Relaxed point defects in HfZrO4 (P21)

Each is one defect in a periodic cell, named by the atoms that it adds and removes. Nearby atoms may have rearranged, and its site needn't be the most stable one. Unless it was free, the lattice is the bulk crystal's, which may come from another functional.

N in place of one O atom (Hf16NO63Zr16, atomic moments summing to 0.7 μB), loosely relaxed in r2SCAN:
96
Lattice="-0.0045 0 10.5335 10.1007 0 5.266 -0.0022 10.1568 5.2668" pbc="T T T"
O 2.155 0.679 1.916
Zr 1.198 2.561 2.423
Zr 3.864 0.018 2.8
O 2.952 3.202 3.304
O 0.202 1.307 3.881
O 5.24 1.276 3.866
O 0.173 6.301 3.862
N 0.3 3.796 4.058
O 2.86 0.732 4.575
O 7.902 0.739 4.565
O 2.864 5.819 4.566
Hf 3.876 2.543 5.086
Hf 1.173 0.015 5.442
Hf 6.225 0.006 5.437
Hf 1.191 5.11 5.464
O 2.192 3.277 5.953
O 7.252 3.289 5.968
O 2.194 8.345 5.96
O 4.855 1.278 6.465
O 9.909 1.282 6.463
O 4.861 6.362 6.462
O 4.862 3.819 6.662
O 2.151 0.709 7.193
O 7.211 0.716 7.187
O 2.168 5.807 7.224
O 7.197 5.795 7.187
Zr 1.177 2.553 7.74
Zr 6.22 2.551 7.726
Zr 1.181 7.644 7.741
Zr 6.221 7.644 7.737
Zr 8.871 5.073 8.032
Zr 3.86 0.01 8.062
Zr 8.923 0.027 8.066
Zr 3.87 5.093 8.066
O 2.896 3.248 8.598
O 7.928 3.257 8.611
O 2.893 8.333 8.613
O 7.94 8.325 8.606
O 0.179 1.269 9.129
O 5.229 1.275 9.125
O 0.179 6.364 9.133
O 5.23 6.359 9.128
O 0.193 3.819 9.331
O 5.246 3.818 9.33
O 0.189 8.914 9.335
O 5.246 8.897 9.333
O 2.845 0.743 9.832
O 7.897 0.745 9.827
O 2.852 5.824 9.841
O 7.889 5.821 9.827
Hf 3.878 2.545 10.356
Hf 8.905 2.55 10.379
Hf 3.872 7.626 10.365
Hf 8.916 7.611 10.364
Hf 6.22 0.007 10.702
Hf 1.165 5.096 10.693
Hf 6.214 5.089 10.704
O 2.201 3.296 11.212
O 7.242 3.293 11.239
O 2.192 8.356 11.239
O 7.248 8.36 11.23
O 4.853 1.282 11.729
O 9.898 1.281 11.738
O 4.85 6.36 11.733
O 9.896 6.366 11.744
O 4.868 3.818 11.928
O 4.866 8.894 11.938
O 9.913 8.901 11.937
O 9.918 3.818 11.957
O 7.204 0.714 12.455
O 2.148 5.782 12.457
O 7.203 5.794 12.456
Zr 6.226 2.555 13.003
Zr 1.174 7.617 13.001
Zr 6.231 7.633 13.004
Zr 8.911 0.008 13.33
Zr 3.861 5.081 13.326
Zr 8.914 5.096 13.33
O 7.938 3.252 13.876
O 2.886 8.324 13.873
O 7.942 8.339 13.873
O 5.229 6.354 14.39
O 5.253 3.82 14.597
O 0.188 8.87 14.599
O 5.24 8.896 14.601
O 7.894 5.831 15.101
Hf 8.92 2.545 15.623
Hf 3.872 7.622 15.625
Hf 8.922 7.634 15.629
Hf 6.214 5.086 15.957
Hf 1.166 10.15 15.967
O 7.245 8.367 16.501
O 9.896 6.362 16.995
O 9.9 3.822 17.176
O 4.858 8.899 17.203
O 9.916 8.894 17.204

N in place of one O atom (Hf32NO127Zr32, charge -1), relaxed in r2SCAN:
192
Lattice="10.1029 -10.1568 -0.0008 -10.1029 -10.1568 0.0008 -10.0984 0 -10.5327" pbc="T T T"
Hf -13.974 -15.23 -10.36
Hf -8.93 -15.221 -10.362
Hf -13.976 -10.157 -10.371
Hf -3.874 -10.151 -10.366
Hf -8.927 -10.146 -10.369
Hf -13.981 -5.077 -10.363
Hf -8.924 -5.067 -10.362
Hf -19.012 -10.138 -10.323
O -7.919 -1.847 -9.865
O -7.879 -16.975 -9.848
O -12.947 -11.955 -9.836
O -2.852 -11.954 -9.842
O -7.898 -11.942 -9.839
O -12.942 -6.866 -9.832
O -7.899 -6.875 -9.837
O -2.854 -6.874 -9.837
O -15.302 -8.872 -9.361
O -5.244 -13.957 -9.341
O -10.298 -13.948 -9.337
O -10.294 -8.874 -9.336
O -5.25 -8.878 -9.34
O -0.261 -8.878 -9.338
O -10.299 -3.802 -9.337
O -5.243 -3.803 -9.339
O -10.281 -16.495 -9.148
O -5.224 -16.498 -9.117
O -15.337 -11.423 -9.148
O -10.281 -11.413 -9.135
O -5.234 -11.42 -9.133
O -0.199 -11.426 -9.143
O -10.279 -6.339 -9.13
O -5.232 -6.341 -9.129
N -7.944 -19.595 -8.626
O -12.989 -14.526 -8.61
O -7.938 -14.501 -8.615
O -2.892 -14.522 -8.611
O -12.984 -9.45 -8.615
O -2.909 -9.459 -8.605
O -7.946 -9.444 -8.613
O -7.949 -4.378 -8.607
Zr -8.87 -17.817 -8.092
Zr -13.977 -12.678 -8.066
Zr -8.918 -12.679 -8.069
Zr -3.864 -12.68 -8.072
Zr -13.971 -7.613 -8.063
Zr -8.917 -7.601 -8.067
Zr -3.865 -7.609 -8.07
Zr -8.911 -2.509 -8.078
Zr -16.38 -10.133 -7.763
Zr -11.27 -15.237 -7.74
Zr -6.238 -15.223 -7.734
Zr -11.286 -10.144 -7.736
Zr -6.233 -10.142 -7.739
Zr -1.173 -10.13 -7.742
Zr -11.283 -5.061 -7.738
Zr -6.236 -5.062 -7.737
O -7.207 -17.031 -7.168
O -12.257 -11.986 -7.197
O -7.209 -11.978 -7.192
O -2.156 -11.984 -7.195
O -12.256 -6.906 -7.194
O -7.205 -6.909 -7.194
O -2.162 -6.908 -7.194
O -7.19 -1.867 -7.197
O -9.92 -13.954 -6.678
O -4.871 -13.954 -6.676
O -14.974 -8.871 -6.669
O -9.921 -8.877 -6.674
O -4.875 -8.878 -6.676
O -9.917 -3.795 -6.678
O -4.866 -3.811 -6.677
O 0.167 -8.87 -6.649
O -4.846 -16.489 -6.464
O -14.935 -11.437 -6.455
O -9.905 -11.416 -6.471
O -4.855 -11.416 -6.472
O 0.199 -11.412 -6.474
O -9.905 -6.336 -6.468
O -4.857 -6.343 -6.467
O -9.926 -16.486 -6.447
O -7.256 -14.477 -5.965
O -2.2 -14.487 -5.971
O -12.305 -9.409 -5.97
O -7.255 -9.409 -5.974
O -2.209 -9.406 -5.973
O -7.245 -4.345 -5.963
O -2.201 -4.332 -5.97
O 2.859 -9.407 -5.93
Hf -6.221 -17.767 -5.44
Hf -11.278 -12.69 -5.442
Hf -6.225 -12.686 -5.44
Hf -1.169 -12.686 -5.447
Hf -11.277 -7.609 -5.441
Hf -6.227 -7.61 -5.438
Hf -1.168 -7.604 -5.44
Hf -6.217 -2.531 -5.444
Hf -8.931 -15.233 -5.103
Hf -3.877 -15.227 -5.1
Hf -13.988 -10.151 -5.106
Hf -3.876 -10.15 -5.105
Hf -8.932 -10.148 -5.099
Hf 1.173 -10.14 -5.104
Hf -8.927 -5.069 -5.102
Hf -3.875 -5.073 -5.101
O -2.846 -17.025 -4.569
O -2.846 -11.95 -4.573
O 2.202 -11.95 -4.575
O -7.901 -11.945 -4.569
O -7.903 -6.87 -4.571
O -2.851 -6.87 -4.568
O 2.205 -6.869 -4.559
O -2.847 -1.796 -4.567
O -5.246 -13.956 -4.074
O -0.195 -13.953 -4.076
O -10.3 -8.874 -4.07
O -5.245 -8.879 -4.077
O -0.199 -8.873 -4.062
O 4.859 -8.875 -4.065
O -5.245 -3.801 -4.072
O -0.195 -3.798 -4.072
O -5.226 -16.496 -3.862
O -0.181 -16.494 -3.868
O -10.287 -11.415 -3.872
O -5.229 -11.421 -3.874
O -0.182 -11.415 -3.869
O 4.87 -11.416 -3.863
O -5.233 -6.34 -3.862
O -0.181 -6.337 -3.853
O -2.891 -19.602 -3.351
O -7.948 -9.442 -3.358
O -7.947 -14.522 -3.343
O -2.892 -14.519 -3.349
O 2.156 -14.522 -3.348
O -2.894 -9.446 -3.349
O 2.147 -9.448 -3.334
O -2.893 -4.367 -3.347
Zr -3.865 -17.766 -2.8
Zr -8.926 -12.674 -2.796
Zr -3.868 -12.681 -2.806
Zr 1.186 -12.678 -2.809
Zr -8.92 -7.605 -2.797
Zr -3.871 -7.604 -2.801
Zr 1.184 -7.601 -2.8
Zr -3.87 -2.525 -2.804
Zr -6.238 -15.222 -2.474
Zr -1.182 -15.217 -2.474
Zr -11.281 -10.144 -2.461
Zr -6.239 -10.144 -2.477
Zr -1.182 -10.138 -2.473
Zr 3.866 -10.139 -2.475
Zr -6.238 -5.068 -2.466
Zr -1.187 -5.063 -2.467
O -2.161 -17.051 -1.929
O -7.199 -11.996 -1.938
O -2.158 -11.982 -1.929
O 2.892 -11.979 -1.929
O -7.209 -6.905 -1.931
O -2.16 -6.906 -1.925
O 2.896 -6.908 -1.926
O -2.168 -1.826 -1.926
O -4.868 -13.961 -1.411
O 0.175 -13.949 -1.414
O -9.93 -8.866 -1.402
O -4.865 -8.887 -1.422
O 0.181 -8.876 -1.404
O 5.227 -8.879 -1.407
O -4.872 -3.804 -1.409
O 0.182 -3.806 -1.407
O -4.855 -16.495 -1.199
O 0.198 -16.483 -1.211
O -9.917 -11.426 -1.219
O -4.851 -11.422 -1.213
O 0.195 -11.413 -1.205
O 5.241 -11.416 -1.203
O -4.865 -6.347 -1.19
O 0.195 -6.34 -1.197
O -2.204 -14.487 -0.704
O 2.841 -14.474 -0.713
O -7.252 -9.41 -0.745
O -2.2 -9.41 -0.705
O 2.848 -9.408 -0.703
O 7.885 -9.402 -0.713
O -2.206 -4.335 -0.702
O 2.857 -4.347 -0.703
Hf -1.171 -17.756 -0.172
Hf -6.223 -12.693 -0.178
Hf -1.174 -12.688 -0.176
Hf 3.875 -12.69 -0.175
Hf -6.239 -7.633 -0.163
Hf -1.175 -7.609 -0.171
Hf 3.879 -7.608 -0.174
Hf -1.169 -2.528 -0.178

N in place of one O atom (Hf32NO127Zr32, charge +1), loosely relaxed in r2SCAN:
192
Lattice="10.1029 -10.1568 -0.0008 -10.1029 -10.1568 0.0008 -10.0984 0 -10.5327" pbc="T T T"
Hf -13.986 -15.22 -10.36
Hf -8.929 -15.189 -10.355
Hf -13.966 -10.156 -10.359
Hf -8.924 -10.143 -10.361
Hf -3.884 -10.148 -10.361
O -17.475 -9.27 -10.43
Hf -8.926 -5.071 -10.363
Hf -19.258 -10.246 -10.348
Hf -13.969 -5.052 -10.344
O -7.861 -16.881 -9.776
O -2.868 -11.96 -9.836
O -12.953 -11.947 -9.832
O -7.899 -11.933 -9.831
O -7.889 -6.866 -9.829
O -2.848 -6.865 -9.832
O -12.927 -6.846 -9.813
O -7.964 -1.861 -9.846
O -10.308 -13.943 -9.322
O -5.245 -13.945 -9.332
O -10.289 -8.87 -9.336
O -5.251 -8.871 -9.339
O -0.251 -8.878 -9.305
O -15.223 -8.833 -9.319
O -10.297 -3.807 -9.333
O -5.249 -3.792 -9.332
O -10.28 -16.486 -9.13
O -5.205 -16.472 -9.103
O -15.338 -11.413 -9.148
O -10.281 -11.407 -9.122
O -5.238 -11.407 -9.122
O -0.225 -11.434 -9.102
O -10.271 -6.337 -9.124
O -5.227 -6.334 -9.125
N -17.842 -9.336 -8.943
O -12.997 -14.524 -8.607
O -7.943 -14.458 -8.605
O -2.875 -14.503 -8.61
O -12.956 -9.46 -8.596
O -2.912 -9.453 -8.6
O -7.941 -9.44 -8.601
O -7.942 -4.383 -8.601
Zr -8.903 -17.722 -8.104
Zr -13.954 -12.694 -8.063
Zr -8.92 -12.66 -8.055
Zr -3.869 -12.673 -8.06
Zr -8.912 -7.597 -8.06
Zr -3.87 -7.601 -8.065
Zr -8.895 -2.544 -8.055
Zr -13.92 -7.601 -8.047
Zr -11.287 -15.212 -7.723
Zr -6.253 -15.2 -7.731
Zr -16.249 -10.141 -7.721
Zr -11.263 -10.137 -7.717
Zr -6.234 -10.137 -7.727
Zr -1.203 -10.128 -7.708
Zr -11.271 -5.063 -7.728
Zr -6.228 -5.067 -7.728
O -7.222 -17.009 -7.167
O -12.24 -11.994 -7.189
O -7.21 -11.969 -7.173
O -2.17 -11.966 -7.171
O -12.221 -6.908 -7.175
O -7.2 -6.912 -7.173
O -2.159 -6.903 -7.184
O -7.192 -1.808 -7.198
O -4.873 -13.957 -6.675
O -9.921 -13.948 -6.666
O -9.902 -8.873 -6.652
O -4.865 -8.879 -6.677
O 0.214 -8.877 -6.702
O -9.917 -3.804 -6.666
O -4.866 -3.804 -6.669
O -14.936 -8.871 -6.648
O -9.914 -16.477 -6.459
O -4.849 -16.494 -6.465
O -14.923 -11.426 -6.466
O -4.853 -11.418 -6.461
O 0.197 -11.417 -6.469
O -9.886 -6.336 -6.452
O -4.852 -6.341 -6.453
O -9.889 -11.405 -6.432
O 2.818 -9.384 -6.085
O -7.257 -14.465 -5.966
O -2.199 -14.486 -5.966
O -2.183 -9.394 -5.955
O -7.255 -4.325 -5.965
O -2.203 -4.334 -5.959
O -12.282 -9.41 -5.946
O -7.245 -9.412 -5.923
Hf -6.221 -17.753 -5.447
Hf -11.273 -12.689 -5.432
Hf -6.221 -12.697 -5.446
Hf -1.161 -12.695 -5.438
Hf -11.253 -7.608 -5.418
Hf -6.219 -7.611 -5.428
Hf -1.162 -7.592 -5.437
Hf -6.218 -2.538 -5.44
Hf -8.924 -15.226 -5.099
Hf -3.87 -15.233 -5.102
Hf -3.847 -10.157 -5.121
Hf -13.966 -10.146 -5.088
Hf -8.919 -10.149 -5.064
Hf 1.176 -10.148 -5.117
Hf -8.924 -5.071 -5.086
Hf -3.874 -5.082 -5.084
O -2.841 -17.03 -4.563
O -2.829 -11.95 -4.557
O 2.212 -11.942 -4.575
O 2.214 -6.859 -4.56
O -2.837 -1.784 -4.557
O -7.855 -11.912 -4.513
O -7.883 -6.871 -4.524
O -2.843 -6.881 -4.545
O -5.234 -13.958 -4.071
O -0.188 -13.955 -4.062
O -5.222 -8.901 -4.097
O -0.195 -8.878 -4.082
O 4.845 -8.88 -4.077
O -5.253 -3.814 -4.067
O -0.188 -3.801 -4.069
O -10.273 -8.88 -4.038
O -5.229 -16.496 -3.867
O -0.174 -16.495 -3.851
O -5.196 -11.442 -3.878
O -0.169 -11.411 -3.864
O 4.87 -11.42 -3.872
O -0.168 -6.342 -3.864
O -10.269 -11.426 -3.844
O -5.227 -6.364 -3.834
O 2.174 -9.432 -3.385
O -2.898 -19.596 -3.338
O -7.931 -14.495 -3.349
O -2.887 -14.536 -3.338
O 2.162 -14.528 -3.33
O -2.921 -9.467 -3.321
O -2.891 -4.365 -3.343
O -7.917 -9.435 -3.216
Zr -3.871 -17.754 -2.803
Zr -8.925 -12.697 -2.786
Zr -3.827 -12.713 -2.787
Zr 1.189 -12.676 -2.799
Zr -8.91 -7.587 -2.766
Zr -3.875 -7.629 -2.777
Zr 1.193 -7.607 -2.799
Zr -3.888 -2.532 -2.803
Zr -6.162 -10.222 -2.585
Zr -6.231 -15.221 -2.472
Zr -1.174 -15.222 -2.463
Zr -11.312 -10.158 -2.473
Zr -1.178 -10.144 -2.475
Zr 3.871 -10.139 -2.472
Zr -6.239 -5.078 -2.453
Zr -1.184 -5.087 -2.483
O -2.154 -17.068 -1.92
O -2.146 -11.979 -1.918
O 2.888 -11.97 -1.925
O -7.26 -11.872 -1.857
O -2.161 -6.914 -1.927
O 2.894 -6.895 -1.924
O -2.196 -1.833 -1.924
O -7.212 -6.936 -1.838
O -4.885 -13.951 -1.404
O 0.178 -13.949 -1.399
O -9.905 -8.914 -1.374
O -5.071 -8.889 -1.394
O 0.17 -8.884 -1.414
O 5.235 -8.875 -1.408
O -4.877 -3.804 -1.402
O 0.169 -3.828 -1.415
O -4.853 -16.49 -1.201
O 0.197 -16.497 -1.185
O -4.852 -11.417 -1.22
O 0.193 -11.409 -1.195
O 5.235 -11.411 -1.197
O -4.821 -6.336 -1.179
O 0.196 -6.349 -1.195
O 0.118 -1.325 -1.213
O -2.211 -14.479 -0.703
O 2.849 -14.471 -0.704
O -2.248 -9.373 -0.724
O 2.839 -9.394 -0.717
O 7.908 -9.421 -0.694
O -2.209 -4.35 -0.713
O 2.838 -4.312 -0.717
Hf -1.193 -17.757 -0.167
Hf -6.247 -12.687 -0.16
Hf -1.17 -12.682 -0.163
Hf 3.872 -12.681 -0.168
Hf -1.171 -7.603 -0.167
Hf 3.877 -7.605 -0.171
Hf -1.231 -2.593 -0.172
Hf -6.176 -7.506 -0.052
